Relaxed structures from a DFT study of the coincidence interface of Al(111) with Ti(0001)

They can include metastable forms and reference structures, such as a clean host or a free molecule. Learned potentials proposed many of the starting structures, and made any amorphous part.

A periodic cell (Al76Ti48), relaxed in r2SCAN with the first 25 atoms held:
124
Lattice="9.8877 2.4466 0 -7.0626 7.3397 0 0 0 23.1008" pbc="T T T"
Al 6.66 3.179 1.044
Al 0.835 8.118 1.044
Al -1.863 8.246 1.044
Al -0.231 0.731 1.064
Al 2.555 1.023 1.061
Al -1.805 2.965 1.061
Al 3.703 3.503 1.064
Al -0.665 5.523 1.064
Al -3.311 5.623 1.062
Al 5.112 5.745 1.062
Al 2.057 5.769 1.061
Al 3.832 8.176 1.062
Al 0.936 3.252 1.57
Ti 3.798 2.296 21.8
Ti 8.564 3.699 21.8
Ti -1.892 4.257 21.836
Ti 3.22 5.199 21.836
Ti 0.333 6.209 21.8
Ti 5.173 7.33 21.843
Ti -5.583 7.641 21.836
Ti -0.477 8.961 21.812
Ti 5.915 4.485 21.872
Ti -2.621 6.948 21.872
Ti 2.339 8.111 21.872
Ti 0.936 3.252 22.087
Al 8.031 2.423 3.364
Al 5.185 2.464 3.365
Al -1.893 4.835 3.395
Al 3.734 4.921 3.393
Al 6.581 4.87 3.363
Al -6.067 7.345 3.391
Al -3.269 7.325 3.359
Al -0.49 7.314 3.368
Al 2.349 7.349 3.361
Al 5.182 7.332 3.384
Al -0.503 2.385 3.54
Al 2.421 2.435 3.532
Al 0.914 4.939 3.538
Al 3.8 1.616 5.73
Al -3.294 4.051 5.704
Al 5.172 4.082 5.684
Al 8 4.061 5.731
Al -4.676 6.517 5.707
Al -1.875 6.495 5.689
Al 0.929 6.528 5.745
Al 3.762 6.533 5.706
Al -0.461 8.961 5.662
Al 2.381 8.975 5.684
Al 0.981 1.621 5.767
Al -0.476 4.049 5.775
Al 2.352 4.09 5.765
Al -0.461 0.826 8.021
Al 3.778 3.235 8.031
Al 6.585 3.256 7.988
Al -3.269 5.685 8.027
Al 5.198 5.712 8.02
Al -1.858 8.103 8.013
Al 3.798 8.15 8.005
Al 0.991 8.155 7.99
Al 2.372 0.78 8.069
Al 0.955 3.247 8.096
Al -1.888 3.28 8.078
Al -0.465 5.683 8.095
Al 2.388 5.698 8.052
Al 5.175 2.336 10.236
Al 7.987 2.508 10.216
Al 3.752 4.814 10.326
Al -4.668 4.891 10.327
Al 6.504 4.854 10.309
Al -0.296 7.343 10.253
Al -6.172 7.43 10.326
Al 2.472 7.42 10.322
Al 2.377 2.343 10.396
Al -0.579 2.637 10.429
Al 1.022 4.916 10.397
Al -3.124 7.153 10.356
Al -3.1 5.342 12.593
Al 4.746 5.76 12.645
Al 3.31 0.95 12.695
Al 0.539 1.569 12.69
Al -2.266 2.363 12.712
Al 5.473 2.959 12.742
Al 2.594 3.789 12.692
Al -0.336 4.455 12.666
Al 1.701 6.508 12.695
Al -1.107 7.358 12.72
Al 3.972 8.528 12.652
Al 1.17 9.281 12.746
Ti 9.885 2.446 14.949
Ti -3.532 3.681 14.916
Ti 4.22 4.118 14.945
Ti -1.454 5.683 14.905
Ti -4.266 6.548 14.912
Ti 3.487 6.924 14.907
Ti 4.925 1.277 14.965
Ti 2.116 2.086 14.96
Ti -0.685 2.831 14.974
Ti 7.088 3.263 14.972
Ti 1.362 4.887 14.959
Ti 0.631 7.727 14.967
Ti 1.657 0.427 17.204
Ti -1.172 1.232 17.241
Ti 6.579 1.64 17.223
Ti 3.739 2.463 17.231
Ti -1.897 4.059 17.201
Ti 5.859 4.5 17.186
Ti 3.022 5.318 17.208
Ti 0.205 6.094 17.221
Ti -2.598 6.913 17.167
Ti 5.156 7.343 17.176
Ti 2.35 8.16 17.181
Ti 0.935 3.262 17.279
Ti 7.006 3.275 19.533
Ti 0.733 7.773 19.529
Ti -2.122 8.509 19.528
Ti 4.264 4.059 19.568
Ti -1.431 5.745 19.564
Ti 6.349 6.09 19.606
Ti -4.228 6.534 19.603
Ti 3.5 6.936 19.605
Ti 2.785 9.753 19.567
Ti 2.053 2.039 19.664
Ti -0.685 2.899 19.665
Ti 1.427 4.842 19.662

A periodic cell (Al78Ti48), relaxed in r2SCAN with the first 25 atoms held:
126
Lattice="9.8877 2.4466 0 -7.0626 7.3397 0 0 0 23.1008" pbc="T T T"
Al 6.66 3.18 1.044
Al 0.835 8.118 1.044
Al -1.863 8.247 1.044
Al -0.231 0.731 1.064
Al 2.554 1.023 1.061
Al -1.805 2.966 1.061
Al 3.702 3.503 1.064
Al -0.665 5.523 1.064
Al -3.312 5.623 1.062
Al 5.112 5.746 1.062
Al 2.057 5.77 1.061
Al 3.831 8.176 1.062
Al 0.936 3.253 1.57
Ti 3.798 2.296 21.8
Ti 8.564 3.699 21.8
Ti -1.892 4.258 21.836
Ti 3.22 5.199 21.836
Ti 0.333 6.21 21.8
Ti 5.173 7.33 21.843
Ti -5.584 7.641 21.836
Ti -0.477 8.961 21.812
Ti 5.914 4.485 21.872
Ti -2.621 6.948 21.872
Ti 2.338 8.111 21.872
Ti 0.936 3.253 22.087
Al 8.016 2.419 3.369
Al 5.18 2.462 3.369
Al -1.908 4.843 3.393
Al 3.735 4.92 3.393
Al 6.574 4.868 3.363
Al -6.083 7.335 3.393
Al -3.282 7.328 3.363
Al -0.502 7.323 3.369
Al 2.34 7.349 3.363
Al 5.173 7.33 3.384
Al -0.515 2.383 3.53
Al 2.414 2.431 3.53
Al 0.908 4.944 3.53
Al 0.953 1.613 5.747
Al 3.789 1.616 5.726
Al 7.979 4.046 5.726
Al -3.307 4.055 5.702
Al -0.493 4.057 5.747
Al 2.347 4.087 5.747
Al 5.166 4.073 5.69
Al -4.701 6.517 5.702
Al -1.89 6.506 5.69
Al 0.926 6.542 5.726
Al 3.752 6.526 5.702
Al -0.477 8.961 5.678
Al 2.355 8.965 5.69
Al -0.495 0.807 8.022
Al 2.342 0.792 8.034
Al 3.768 3.237 8.022
Al -1.898 3.265 8.034
Al 0.936 3.253 8.026
Al -3.307 5.708 8.012
Al -0.467 5.714 8.022
Al 2.363 5.701 8.034
Al 5.183 5.699 8.012
Al 3.755 8.137 8.012
Al 6.579 3.258 8.054
Al -1.89 8.138 8.054
Al 0.943 8.149 8.054
Al 2.328 2.41 10.33
Al 5.164 2.416 10.34
Al -0.49 2.467 10.33
Al 7.984 2.456 10.34
Al 3.775 4.821 10.298
Al -1.843 4.927 10.298
Al 0.968 4.88 10.33
Al -6.188 7.349 10.298
Al -0.454 7.333 10.34
Al 5.173 7.33 10.287
Al 6.581 4.925 10.352
Al -3.336 7.306 10.352
Al 2.386 7.314 10.352
Al 3.575 1.49 12.64
Al 7.977 4.294 12.64
Al -3.154 4.538 12.58
Al 4.093 6.152 12.58
Al -5.195 6.408 12.58
Al 1.142 6.42 12.64
Al -0.477 8.961 12.625
Al 0.759 1.614 12.655
Al 2.443 3.919 12.655
Al 5.375 3.884 12.678
Al -0.395 4.225 12.655
Al -1.831 6.782 12.678
Al 2.088 8.878 12.678
Ti 5.003 1.283 14.941
Ti 7.084 3.161 14.941
Ti 6.285 5.867 14.895
Ti -4.004 6.578 14.895
Ti 3.35 7.099 14.895
Ti 0.608 7.76 14.941
Ti 0.158 0.069 14.972
Ti 2.163 2.097 14.958
Ti -0.679 2.767 14.958
Ti 4.082 4.171 14.972
Ti 1.323 4.894 14.958
Ti -1.433 5.518 14.972
Ti 5.173 7.33 17.081
Ti -1.171 1.224 17.229
Ti 3.746 2.442 17.229
Ti 0.936 3.253 17.25
Ti -1.924 4.018 17.207
Ti 5.853 4.435 17.203
Ti 3.028 5.346 17.207
Ti 0.232 6.091 17.229
Ti -2.547 6.92 17.203
Ti -5.36 7.733 17.207
Ti 2.326 8.189 17.203
Ti -0.477 8.961 17.285
Ti 7.024 3.281 19.533
Ti 0.741 7.752 19.533
Ti -2.133 8.511 19.533
Ti 4.27 4.043 19.571
Ti -1.416 5.745 19.571
Ti 6.336 6.089 19.59
Ti -4.222 6.511 19.59
Ti 3.517 6.943 19.59
Ti 2.778 9.756 19.571
Ti 2.055 2.028 19.654
Ti -0.685 2.895 19.654
Ti 1.436 4.834 19.654

A periodic cell (Al78Ti48), relaxed in r2SCAN with the first 25 atoms held:
126
Lattice="9.8877 2.4466 0 -7.0626 7.3397 0 0 0 23.1008" pbc="T T T"
Al 6.66 3.18 1.044
Al 0.835 8.118 1.044
Al -1.864 8.247 1.044
Al -0.231 0.732 1.064
Al 2.554 1.023 1.061
Al -1.805 2.966 1.061
Al 3.702 3.504 1.064
Al -0.665 5.524 1.064
Al -3.312 5.623 1.062
Al 5.112 5.746 1.062
Al 2.057 5.77 1.061
Al 3.831 8.176 1.062
Al 0.935 3.253 1.57
Ti 3.797 2.296 21.8
Ti 8.563 3.699 21.8
Ti -1.892 4.258 21.836
Ti 3.22 5.199 21.836
Ti 0.333 6.21 21.8
Ti 5.173 7.331 21.843
Ti -5.584 7.641 21.836
Ti -0.477 8.962 21.812
Ti 5.914 4.485 21.872
Ti -2.621 6.949 21.872
Ti 2.338 8.111 21.872
Ti 0.935 3.253 22.087
Al 8.016 2.419 3.369
Al 5.179 2.462 3.369
Al -1.908 4.844 3.393
Al 3.734 4.92 3.393
Al 6.573 4.868 3.364
Al -6.083 7.335 3.393
Al -3.282 7.328 3.364
Al -0.502 7.324 3.369
Al 2.34 7.349 3.364
Al 5.173 7.331 3.384
Al -0.516 2.383 3.53
Al 2.414 2.431 3.53
Al 0.907 4.944 3.53
Al 0.953 1.613 5.747
Al 3.789 1.616 5.727
Al 7.979 4.047 5.727
Al -3.307 4.056 5.702
Al -0.493 4.058 5.747
Al 2.346 4.088 5.747
Al 5.166 4.073 5.69
Al -4.701 6.517 5.702
Al -1.89 6.506 5.69
Al 0.926 6.543 5.727
Al 3.752 6.526 5.702
Al -0.477 8.962 5.678
Al 2.355 8.966 5.69
Al -0.495 0.808 8.023
Al 2.342 0.792 8.035
Al 3.768 3.237 8.023
Al -1.899 3.265 8.035
Al 0.935 3.253 8.026
Al -3.307 5.708 8.012
Al -0.467 5.714 8.023
Al 2.363 5.701 8.035
Al 5.183 5.699 8.012
Al 3.755 8.138 8.012
Al 6.578 3.258 8.055
Al -1.891 8.137 8.055
Al 0.943 8.15 8.055
Al 2.328 2.41 10.332
Al 5.163 2.415 10.34
Al -0.491 2.469 10.332
Al 7.984 2.457 10.34
Al 3.774 4.82 10.298
Al -1.842 4.927 10.298
Al 0.969 4.881 10.332
Al -0.453 7.333 10.34
Al 5.173 7.331 10.287
Al -6.189 7.35 10.298
Al 6.578 4.925 10.353
Al -3.334 7.304 10.353
Al 2.387 7.316 10.353
Al 3.57 1.481 12.64
Al 7.971 4.304 12.64
Al -3.154 4.547 12.582
Al 4.101 6.147 12.582
Al -5.204 6.404 12.582
Al 1.153 6.421 12.64
Al -0.477 8.962 12.624
Al 0.755 1.614 12.657
Al 2.445 3.916 12.657
Al 5.37 3.876 12.681
Al -0.394 4.229 12.657
Al -1.822 6.782 12.681
Al 2.083 8.887 12.681
Ti 5.002 1.286 14.941
Ti 7.086 3.161 14.941
Ti 6.288 5.865 14.891
Ti -4.003 6.582 14.891
Ti 3.346 7.098 14.891
Ti 0.605 7.758 14.941
Ti 0.162 0.067 14.975
Ti 2.163 2.098 14.958
Ti -0.679 2.767 14.958
Ti 4.081 4.176 14.975
Ti 1.322 4.894 14.958
Ti -1.437 5.516 14.975
Ti 5.173 7.331 17.076
Ti -1.171 1.224 17.229
Ti 3.746 2.444 17.229
Ti -1.924 4.018 17.209
Ti 5.853 4.436 17.203
Ti 3.027 5.347 17.209
Ti 0.231 6.091 17.229
Ti -2.548 6.92 17.203
Ti -5.36 7.734 17.209
Ti 2.326 8.188 17.203
Ti 0.935 3.253 17.251
Ti -0.477 8.962 17.284
Ti 7.023 3.281 19.532
Ti 0.741 7.753 19.532
Ti -2.133 8.511 19.532
Ti 4.27 4.043 19.572
Ti -1.416 5.745 19.572
Ti 6.335 6.09 19.59
Ti -4.221 6.511 19.59
Ti 3.517 6.944 19.59
Ti 2.778 9.756 19.572
Ti 2.055 2.029 19.654
Ti -0.685 2.895 19.654
Ti 1.436 4.835 19.654

A periodic cell (Al76Ti48), relaxed in r2SCAN with the first 25 atoms held:
124
Lattice="9.8877 2.4466 0 -7.0626 7.3397 0 0 0 23.027" pbc="T T T"
Al 6.661 3.179 1.041
Al 0.836 8.117 1.041
Al -1.863 8.246 1.041
Al -0.23 0.73 1.061
Al 2.555 1.022 1.057
Al -1.804 2.965 1.057
Al 3.703 3.502 1.061
Al -0.664 5.523 1.061
Al -3.311 5.622 1.058
Al 5.113 5.745 1.058
Al 2.058 5.769 1.057
Al 3.832 8.175 1.058
Al 0.936 3.252 1.565
Ti 3.798 2.295 21.731
Ti 8.564 3.698 21.731
Ti 0.334 6.209 21.731
Ti -0.476 8.961 21.742
Ti -1.892 4.257 21.766
Ti 5.915 4.484 21.802
Ti 3.221 5.198 21.766
Ti -2.62 6.948 21.802
Ti 5.174 7.329 21.773
Ti -5.583 7.64 21.766
Ti 2.339 8.11 21.802
Ti 0.936 3.252 22.017
Al 8.029 2.425 3.356
Al 5.169 2.468 3.356
Al -1.904 4.825 3.387
Al 3.719 4.925 3.387
Al 6.571 4.866 3.358
Al -6.069 7.345 3.387
Al -3.279 7.325 3.358
Al -0.501 7.309 3.356
Al 5.174 7.329 3.381
Al 2.342 7.351 3.358
Al -0.503 2.386 3.532
Al 2.405 2.438 3.532
Al 0.906 4.931 3.532
Al -0.476 8.961 5.62
Al 3.775 1.606 5.716
Al -3.315 4.057 5.71
Al 5.144 4.08 5.667
Al 7.979 4.063 5.716
Al -4.698 6.507 5.71
Al -1.885 6.482 5.667
Al 0.942 6.534 5.716
Al 3.759 6.531 5.71
Al 2.375 8.98 5.667
Al 0.952 1.617 5.78
Al -0.487 4.056 5.78
Al 2.345 4.083 5.78
Al 6.505 3.246 7.931
Al -1.844 8.078 7.931
Al 0.972 8.218 7.931
Al -0.561 0.88 8.036
Al 3.739 3.141 8.036
Al -3.268 5.678 8.046
Al -0.369 5.734 8.036
Al 5.14 5.679 8.046
Al 3.762 8.184 8.046
Al 2.33 0.745 8.053
Al -1.932 3.298 8.053
Al 0.936 3.252 8.098
Al 2.41 5.713 8.053
Al 2.149 2.111 10.397
Al -0.658 2.772 10.397
Al -3.472 3.672 10.408
Al 4.303 4.147 10.424
Al 1.318 4.872 10.397
Al -1.523 5.72 10.424
Al -4.286 6.564 10.408
Al 3.504 6.86 10.408
Al 2.853 9.674 10.424
Al 4.912 1.335 10.464
Al 7.176 3.214 10.464
Al 0.608 7.653 10.464
Al 3.296 0.818 12.633
Al 0.488 1.606 12.62
Al 5.425 2.87 12.646
Al 2.585 3.686 12.62
Al -0.264 4.463 12.62
Al 7.536 4.872 12.633
Al -3.081 5.286 12.635
Al 4.707 5.714 12.635
Al 1.864 6.513 12.633
Al -0.978 7.33 12.646
Al 4.008 8.542 12.635
Al 1.186 9.341 12.646
Ti 4.933 1.224 14.88
Ti 2.115 2.039 14.883
Ti -0.703 2.837 14.883
Ti 7.07 3.251 14.88
Ti 4.224 4.066 14.877
Ti 1.397 4.879 14.883
Ti -1.412 5.692 14.877
Ti 6.35 6.109 14.879
Ti -4.245 6.511 14.879
Ti 3.529 6.921 14.879
Ti 0.694 7.727 14.88
Ti 2.823 9.784 14.877
Ti -1.886 4.05 17.141
Ti 5.865 4.478 17.12
Ti 3.039 5.297 17.141
Ti -2.59 6.907 17.12
Ti -5.407 7.748 17.141
Ti 2.359 8.157 17.12
Ti -0.476 8.961 17.124
Ti -1.173 1.225 17.151
Ti 3.746 2.439 17.151
Ti 0.936 3.252 17.191
Ti 0.236 6.092 17.151
Ti 5.174 7.329 17.156
Ti 7.013 3.262 19.459
Ti 4.271 4.054 19.498
Ti -1.426 5.738 19.498
Ti 6.359 6.078 19.541
Ti -4.223 6.534 19.541
Ti 3.498 6.929 19.541
Ti 0.732 7.771 19.459
Ti -2.111 8.509 19.459
Ti 2.789 9.749 19.498
Ti 2.058 2.034 19.59
Ti -0.68 2.889 19.59
Ti 1.43 4.833 19.59

A periodic cell (Al75Ti48), relaxed in r2SCAN with the first 25 atoms held:
123
Lattice="9.8877 2.4466 0 -7.0626 7.3397 0 0 0 23.027" pbc="T T T"
Al 6.662 3.179 1.041
Al 0.837 8.118 1.041
Al -1.862 8.246 1.041
Al -0.229 0.731 1.061
Al 2.556 1.022 1.057
Al -1.803 2.965 1.057
Al 3.704 3.503 1.061
Al -0.663 5.523 1.061
Al -3.31 5.623 1.058
Al 5.114 5.745 1.058
Al 2.059 5.769 1.057
Al 3.833 8.175 1.058
Al 0.937 3.252 1.565
Ti 3.799 2.296 21.731
Ti 8.565 3.699 21.731
Ti 0.335 6.209 21.731
Ti -0.475 8.961 21.742
Ti -1.891 4.257 21.766
Ti 5.916 4.485 21.802
Ti 3.222 5.199 21.766
Ti -2.619 6.948 21.802
Ti 5.175 7.33 21.773
Ti -5.582 7.641 21.766
Ti 2.34 8.111 21.802
Ti 0.937 3.252 22.017
Al 8.019 2.416 3.36
Al 5.156 2.466 3.361
Al -1.918 4.825 3.395
Al 3.71 4.919 3.387
Al 6.566 4.868 3.362
Al -6.078 7.339 3.393
Al -3.289 7.322 3.365
Al -0.517 7.306 3.364
Al 2.336 7.349 3.358
Al 5.166 7.325 3.385
Al -0.509 2.38 3.534
Al 2.396 2.428 3.543
Al 0.894 4.929 3.532
Al -0.498 8.954 5.629
Al 3.761 1.595 5.736
Al -3.331 4.064 5.735
Al 5.137 4.078 5.673
Al 7.969 4.056 5.719
Al -4.708 6.502 5.713
Al -1.907 6.469 5.698
Al 0.932 6.527 5.715
Al 3.751 6.525 5.711
Al 2.362 8.975 5.67
Al 0.945 1.6 5.806
Al -0.498 4.046 5.773
Al 2.333 4.072 5.779
Al 6.487 3.237 7.939
Al 0.943 8.2 7.929
Al 3.73 3.145 8.044
Al -1.937 3.287 8.04
Al -0.388 5.715 8.031
Al 2.396 5.704 8.047
Al -1.882 8.048 7.96
Al 3.736 8.168 8.036
Al 2.308 0.721 8.115
Al -0.588 0.864 8.051
Al 0.931 3.247 8.095
Al 5.134 5.687 8.071
Al -3.32 5.678 8.164
Al 2.199 2.158 10.407
Al -0.625 2.786 10.396
Al 7.26 3.2 10.444
Al -3.417 3.679 10.408
Al 4.344 4.19 10.421
Al 1.317 4.89 10.399
Al -1.52 5.757 10.427
Al 3.48 6.889 10.413
Al -6.865 7.253 10.403
Al 4.93 1.397 10.464
Al 0.617 7.675 10.477
Al 0.528 1.61 12.617
Al -2.317 2.423 12.632
Al 5.466 2.903 12.643
Al 2.609 3.716 12.623
Al -0.246 4.48 12.627
Al -3.075 5.328 12.595
Al 4.736 5.762 12.621
Al -5.817 6.109 12.596
Al 1.87 6.518 12.64
Al -0.989 7.349 12.642
Al -3.762 8.136 12.573
Al 1.231 9.356 12.64
Ti -4.221 6.534 14.821
Ti 4.943 1.253 14.874
Ti 2.146 2.058 14.878
Ti -0.672 2.843 14.879
Ti 7.094 3.263 14.884
Ti -3.503 3.681 14.875
Ti 4.251 4.101 14.866
Ti 1.417 4.892 14.889
Ti -1.398 5.7 14.882
Ti 3.538 6.942 14.88
Ti -7.041 7.341 14.877
Ti 0.696 7.742 14.87
Ti 3.767 2.463 17.144
Ti -1.863 4.052 17.141
Ti 5.879 4.493 17.117
Ti -4.693 4.907 17.132
Ti 3.061 5.306 17.141
Ti 0.255 6.109 17.148
Ti -2.584 6.92 17.105
Ti -5.381 7.753 17.124
Ti 2.362 8.168 17.119
Ti -0.463 8.966 17.123
Ti -1.151 1.237 17.15
Ti 0.95 3.259 17.191
Ti 7.022 3.269 19.456
Ti 4.279 4.059 19.5
Ti -1.418 5.746 19.497
Ti 6.364 6.088 19.539
Ti -4.216 6.538 19.534
Ti 3.508 6.935 19.539
Ti 0.739 7.776 19.46
Ti -2.106 8.515 19.457
Ti 2.799 9.755 19.498
Ti 2.067 2.037 19.587
Ti -0.671 2.894 19.592
Ti 1.438 4.837 19.589

A periodic cell (Al75Ti48), relaxed in r2SCAN with the first 25 atoms held:
123
Lattice="9.8877 2.4466 0 -7.0626 7.3397 0 0 0 23.027" pbc="T T T"
Al 6.662 3.179 1.041
Al 0.837 8.118 1.041
Al -1.862 8.246 1.041
Al -0.229 0.731 1.061
Al 2.556 1.022 1.057
Al -1.803 2.965 1.057
Al 3.704 3.503 1.061
Al -0.663 5.523 1.061
Al -3.31 5.623 1.058
Al 5.114 5.745 1.058
Al 2.059 5.769 1.057
Al 3.833 8.175 1.058
Al 0.937 3.252 1.565
Ti 3.799 2.296 21.731
Ti 8.565 3.699 21.731
Ti 0.335 6.209 21.731
Ti -0.475 8.961 21.742
Ti -1.891 4.257 21.766
Ti 5.916 4.485 21.802
Ti 3.222 5.199 21.766
Ti -2.619 6.948 21.802
Ti 5.175 7.33 21.773
Ti -5.582 7.641 21.766
Ti 2.34 8.111 21.802
Ti 0.937 3.252 22.017
Al 8.024 2.42 3.359
Al 5.167 2.461 3.362
Al -1.91 4.82 3.391
Al 3.715 4.92 3.388
Al 6.57 4.863 3.36
Al -6.073 7.337 3.388
Al -3.283 7.32 3.359
Al -0.505 7.302 3.363
Al 2.331 7.34 3.365
Al 5.171 7.326 3.38
Al -0.504 2.388 3.541
Al 2.404 2.434 3.536
Al 0.896 4.928 3.548
Al -0.481 8.942 5.628
Al 3.77 1.594 5.726
Al -3.321 4.044 5.716
Al 7.977 4.05 5.719
Al 5.146 4.064 5.673
Al -4.703 6.495 5.711
Al -1.895 6.47 5.669
Al 3.75 6.517 5.708
Al 2.363 8.961 5.667
Al 0.947 1.606 5.782
Al -0.496 4.059 5.81
Al 2.344 4.07 5.783
Al 0.908 6.502 5.771
Al 6.502 3.219 7.943
Al -1.865 8.053 7.939
Al 0.962 8.194 7.937
Al -0.562 0.859 8.035
Al 3.737 3.136 8.048
Al 2.395 5.701 8.049
Al 3.755 8.163 8.039
Al 2.322 0.726 8.054
Al 0.938 3.241 8.096
Al -1.934 3.272 8.063
Al -3.273 5.653 8.053
Al 5.136 5.662 8.052
Al -0.425 5.714 8.23
Al 2.199 2.113 10.394
Al -0.611 2.787 10.395
Al -3.411 3.777 10.383
Al 4.375 4.165 10.42
Al 1.347 4.86 10.404
Al -4.234 6.565 10.414
Al 3.494 6.858 10.409
Al 2.892 9.666 10.417
Al 4.977 1.37 10.469
Al 7.226 3.247 10.463
Al 0.582 7.629 10.461
Al 0.514 1.61 12.619
Al -2.32 2.475 12.615
Al 2.621 3.702 12.619
Al -0.266 4.507 12.572
Al -3.008 5.323 12.586
Al 4.737 5.735 12.628
Al -5.854 6.108 12.635
Al 1.864 6.523 12.632
Al -0.968 7.318 12.61
Al -3.719 8.163 12.625
Al 1.217 9.347 12.641
Al 5.454 2.901 12.651
Ti -1.39 5.705 14.821
Ti 0.021 0.008 14.88
Ti 4.967 1.246 14.878
Ti 2.146 2.044 14.874
Ti -0.67 2.855 14.878
Ti 7.101 3.28 14.867
Ti -3.519 3.686 14.875
Ti 4.245 4.086 14.882
Ti 1.415 4.882 14.879
Ti -4.222 6.517 14.876
Ti 3.539 6.931 14.873
Ti 0.707 7.747 14.881
Ti 1.677 0.42 17.138
Ti -1.16 1.237 17.146
Ti 6.607 1.643 17.124
Ti 3.76 2.445 17.149
Ti -1.864 4.07 17.123
Ti 5.888 4.486 17.115
Ti 3.053 5.311 17.139
Ti 0.242 6.098 17.133
Ti -2.563 6.91 17.103
Ti 2.376 8.163 17.12
Ti 0.96 3.253 17.188
Ti -4.707 4.891 17.151
Ti 7.022 3.269 19.46
Ti 4.279 4.06 19.497
Ti -1.417 5.742 19.491
Ti 6.368 6.086 19.539
Ti -4.214 6.539 19.538
Ti 3.507 6.934 19.542
Ti 0.738 7.773 19.457
Ti -2.104 8.512 19.457
Ti 2.796 9.755 19.496
Ti 2.066 2.04 19.591
Ti -0.671 2.894 19.589
Ti 1.436 4.838 19.587

A periodic cell (Al75Ti48), relaxed in r2SCAN with the first 25 atoms held:
123
Lattice="9.8877 2.4466 0 -7.0626 7.3397 0 0 0 23.027" pbc="T T T"
Al 6.662 3.179 1.041
Al 0.837 8.118 1.041
Al -1.862 8.246 1.041
Al -0.229 0.731 1.061
Al 2.556 1.022 1.057
Al -1.803 2.965 1.057
Al 3.704 3.503 1.061
Al -0.663 5.523 1.061
Al -3.31 5.623 1.058
Al 5.114 5.745 1.058
Al 2.059 5.769 1.057
Al 3.833 8.175 1.058
Al 0.937 3.252 1.565
Ti 3.799 2.296 21.731
Ti 8.565 3.699 21.731
Ti 0.335 6.209 21.731
Ti -0.475 8.961 21.742
Ti -1.891 4.257 21.766
Ti 5.916 4.485 21.802
Ti 3.222 5.199 21.766
Ti -2.619 6.948 21.802
Ti 5.175 7.33 21.773
Ti -5.582 7.641 21.766
Ti 2.34 8.111 21.802
Ti 0.937 3.252 22.017
Al 8.018 2.404 3.374
Al 5.164 2.453 3.366
Al -1.911 4.813 3.386
Al 6.562 4.85 3.358
Al 3.713 4.911 3.391
Al -6.089 7.325 3.401
Al -3.292 7.313 3.358
Al -0.513 7.3 3.365
Al 2.333 7.335 3.371
Al 5.165 7.318 3.383
Al -0.513 2.367 3.528
Al 2.398 2.424 3.535
Al 0.898 4.923 3.541
Al 3.762 1.585 5.725
Al -3.329 4.036 5.712
Al 7.959 4.037 5.719
Al 5.132 4.062 5.68
Al -4.715 6.487 5.718
Al -1.901 6.462 5.668
Al 0.925 6.521 5.735
Al 3.745 6.514 5.717
Al -0.484 8.935 5.655
Al 2.34 8.948 5.716
Al 0.933 1.594 5.778
Al -0.504 4.028 5.77
Al 2.332 4.063 5.78
Al -1.864 8.028 7.948
Al -0.587 0.835 8.03
Al 3.729 3.122 8.041
Al -1.95 3.246 8.043
Al 6.481 3.193 7.958
Al -0.399 5.679 8.023
Al 2.39 5.699 8.042
Al 2.3 0.724 8.06
Al 0.925 3.231 8.092
Al -3.296 5.643 8.052
Al 5.123 5.657 8.061
Al 0.927 8.152 8.107
Al 3.723 8.166 8.068
Al 2.197 2.158 10.392
Al -0.626 2.829 10.395
Al -3.426 3.73 10.396
Al 4.371 4.148 10.418
Al 1.315 4.951 10.389
Al -1.488 5.854 10.418
Al -4.271 6.595 10.413
Al 3.508 6.85 10.408
Al -6.997 7.278 10.43
Al 4.964 1.347 10.467
Al 7.248 3.256 10.457
Al 3.325 0.863 12.633
Al 0.526 1.645 12.621
Al -2.322 2.466 12.632
Al 5.483 2.881 12.634
Al 2.609 3.727 12.612
Al -0.234 4.524 12.608
Al -3.043 5.321 12.631
Al 4.755 5.745 12.626
Al -5.871 6.114 12.624
Al 1.861 6.57 12.581
Al -0.882 7.388 12.586
Al 1.216 9.34 12.596
Ti 0.725 7.757 14.819
Ti 0.019 0.029 14.874
Ti 4.964 1.24 14.873
Ti 2.141 2.071 14.884
Ti -0.67 2.882 14.874
Ti 7.109 3.277 14.873
Ti -3.508 3.692 14.883
Ti 4.263 4.085 14.862
Ti 1.433 4.911 14.879
Ti -1.389 5.734 14.869
Ti -4.229 6.539 14.868
Ti 3.553 6.937 14.874
Ti 1.678 0.426 17.137
Ti -1.15 1.256 17.146
Ti 3.772 2.462 17.142
Ti -1.859 4.074 17.138
Ti 5.884 4.494 17.116
Ti -4.697 4.909 17.15
Ti 3.069 5.308 17.136
Ti 0.259 6.125 17.13
Ti -2.58 6.925 17.117
Ti 2.369 8.173 17.104
Ti -0.447 8.973 17.108
Ti 0.953 3.273 17.189
Ti 0.742 7.779 19.45
Ti 7.026 3.27 19.455
Ti 4.28 4.063 19.497
Ti -1.411 5.75 19.496
Ti 6.369 6.091 19.538
Ti -4.213 6.543 19.541
Ti 3.508 6.938 19.538
Ti -2.099 8.521 19.455
Ti 2.798 9.758 19.494
Ti 2.071 2.043 19.587
Ti -0.669 2.896 19.59
Ti 1.439 4.845 19.586
